Relaxed surfaces of Ca2Pd3 (Immm)

Miller indices refer to the conventional cell with roughly a = 4.6 Å, b = 5.6 Å, c = 8.5 Å. A slab's termination, or an adsorbate's site, needn't be the most stable one. Unless it was free, the lattice is the bulk crystal's, which may come from another functional.

A (100) slab (8 Ca and 12 Pd atoms), relaxed in RPBE:
20
Lattice="5.6228 0 0 0 8.6433 0 0 0 21.9266" pbc="T T F"
Pd 2.811 4.322 7.481
Pd 1.465 0 7.592
Pd 4.157 0 7.592
Ca 0 2.508 7.583
Ca 0 6.135 7.583
Pd 1.347 4.322 9.743
Pd 4.276 4.322 9.743
Ca 2.811 1.707 9.826
Ca 2.811 6.937 9.826
Pd 0 0 9.868
Ca 0 2.615 12.1
Pd 2.811 4.322 12.058
Ca 0 6.028 12.1
Pd 1.465 0 12.184
Pd 4.158 0 12.184
Ca 2.811 1.813 14.343
Pd 1.346 4.322 14.335
Pd 4.277 4.322 14.335
Ca 2.811 6.83 14.343
Pd 0 0 14.446

A (100) slab with OH added as an adsorbate (8 Ca, 1 H, 1 O and 12 Pd atoms), relaxed in RPBE with the first 10 atoms held:
22
Lattice="5.6228 0 0 0 8.6433 0 0 0 21.9266" pbc="T T F"
Pd 2.811 4.322 6.231
Pd 1.465 0 6.342
Pd 4.157 0 6.342
Ca 0 2.508 6.333
Ca 0 6.135 6.333
Pd 1.347 4.322 8.493
Pd 4.276 4.322 8.493
Pd 0 0 8.618
Ca 2.811 1.707 8.576
Ca 2.811 6.937 8.576
Pd 4.076 0 10.832
Pd 2.796 4.322 10.807
Pd 1.412 0 10.945
Ca 5.602 2.604 10.886
Ca 5.603 6.039 10.886
Pd 5.552 0.001 13.132
Pd 1.333 4.322 13.086
Pd 4.239 4.321 13.089
Ca 2.782 1.72 13.258
Ca 2.782 6.923 13.256
O 3.505 0 14.586
H 3.791 8.642 15.511
